Relaxed structures: Pt on In2AsP(001)

The contact is strained to fit the semiconductor's face, in one or more orientations, and the learned potential PET-MAD chose the terminations. DFT then relaxed each cell, with the semiconductor's middle held.

A periodic cell with two interfaces (As20In38P20Pt61), relaxed in r2SCAN:
139
Lattice="8.4947 0 0 0 8.4958 0 2.5102 -2.5535 41.5383" pbc="T T T"
As 2.124 0 1.5
As 6.371 0 1.5
As 2.124 4.248 1.5
As 6.371 4.248 1.5
In 2.124 2.124 3.049
In 6.371 2.124 3.049
In 2.124 6.372 3.049
In 6.371 6.372 3.049
P 4.247 2.124 4.501
P 8.495 2.124 4.501
P 4.247 6.372 4.501
P 8.495 6.372 4.501
In 4.247 0 5.954
In 8.495 0 5.954
In 4.247 4.248 5.954
In 8.495 4.248 5.954
As 2.124 0 7.501
As 6.371 0 7.501
As 2.124 4.248 7.501
As 6.371 4.248 7.501
In 6.434 2.128 8.908
In 1.938 2.127 9.057
In 2.21 6.368 9.109
In 6.301 6.393 9.166
P 8.539 6.199 10.447
P 8.451 2.123 10.792
P 4.24 6.466 10.785
P 3.853 1.97 10.863
Pt 6.145 1.872 11.45
Pt 8.625 4.234 11.601
Pt 3.895 -0.053 11.928
In 1.339 0.705 12.526
In 2.532 4.78 12.726
Pt 8.855 6.684 12.707
In 6.671 -0.339 12.883
In 6.317 3.989 13.076
Pt 4.842 6.157 13.131
Pt 3.683 2.447 13.154
Pt 8.74 4.356 14.358
Pt 6.038 1.681 14.5
In 3.664 -0.177 14.717
As 8.537 1.986 14.781
As 8.991 6.678 15.112
As 5.678 5.89 15.447
As 3.21 3.067 15.463
Pt 1.689 1.611 16.672
Pt 7.327 7.292 16.674
Pt 4.589 1.558 16.816
Pt 7.332 4.431 16.766
Pt 1.717 4.547 16.767
Pt 1.941 7.379 16.778
Pt 7.369 1.586 16.873
Pt 4.537 4.42 16.993
Pt 4.582 7.316 17.069
Pt 8.815 0.188 18.737
Pt 8.814 5.88 18.749
Pt 3.101 0.253 18.846
Pt 3.086 3.015 18.844
Pt 8.787 3.056 18.77
Pt 6.057 0.2 18.872
Pt 5.99 3.003 18.869
Pt 6.036 5.832 18.895
Pt 3.095 5.861 18.887
Pt 1.709 -1.213 20.715
Pt 4.568 -1.226 20.748
Pt 1.687 1.639 20.747
Pt 4.535 1.639 20.746
Pt 1.726 4.428 20.749
Pt 7.415 -1.238 20.769
Pt 7.386 1.627 20.753
Pt 4.551 4.419 20.755
Pt 7.397 4.427 20.758
Pt 3.121 0.244 22.615
Pt 8.793 0.211 22.588
Pt 5.944 0.275 22.612
Pt 8.838 5.809 22.636
Pt 3.154 3.026 22.731
Pt 8.764 3.054 22.674
Pt 3.148 5.823 22.676
Pt 5.957 5.777 22.68
Pt 5.931 3.018 22.785
Pt 7.382 -1.244 24.495
Pt 4.604 -1.101 24.477
Pt 1.699 -1.259 24.611
Pt 1.629 1.626 24.606
Pt 7.298 1.613 24.712
Pt 7.369 4.432 24.739
Pt 1.851 4.467 24.715
Pt 4.632 4.402 24.848
Pt 4.318 1.655 24.905
P 8.734 0.098 25.818
P 8.891 4.16 26.403
P 4.02 -0.069 26.486
Pt 3.509 6.118 26.583
In 6.184 6.225 26.639
P 4.642 3.221 26.825
Pt 5.785 1.175 27.111
Pt 8.883 2.004 27.202
Pt 1.985 -0.357 27.499
Pt 2.566 3.767 27.566
Pt 6.722 3.778 27.703
Pt 7.722 -0.529 27.982
Pt 8.93 5.477 28.217
In 2.404 1.678 29.248
In 2.85 6.005 29.238
In 6.844 1.664 29.536
In 6.699 5.897 29.634
As 4.564 1.681 30.911
As 9.057 5.941 30.966
As 8.946 1.706 31.081
As 4.616 5.957 31.133
In 8.887 -0.438 32.56
In 4.627 -0.334 32.588
In 4.618 3.723 32.569
In 8.886 3.84 32.572
P 2.51 -0.43 34.037
P 6.757 -0.43 34.037
P 2.51 3.818 34.037
P 6.757 3.818 34.037
In 2.51 1.694 35.491
In 6.757 1.694 35.491
In 2.51 5.942 35.491
In 6.757 5.942 35.491
As 4.634 1.694 37.038
As 8.881 1.694 37.038
As 4.634 5.942 37.038
As 8.881 5.942 37.038
In 4.634 -0.43 38.586
In 8.881 -0.43 38.586
In 4.634 3.818 38.586
In 8.881 3.818 38.586
P 2.51 -0.43 40.038
P 6.757 -0.43 40.038
P 2.51 3.818 40.038
P 6.757 3.818 40.038
In 2.51 1.694 41.492
In 6.757 1.694 41.492
In 2.51 5.942 41.492
In 6.757 5.942 41.492
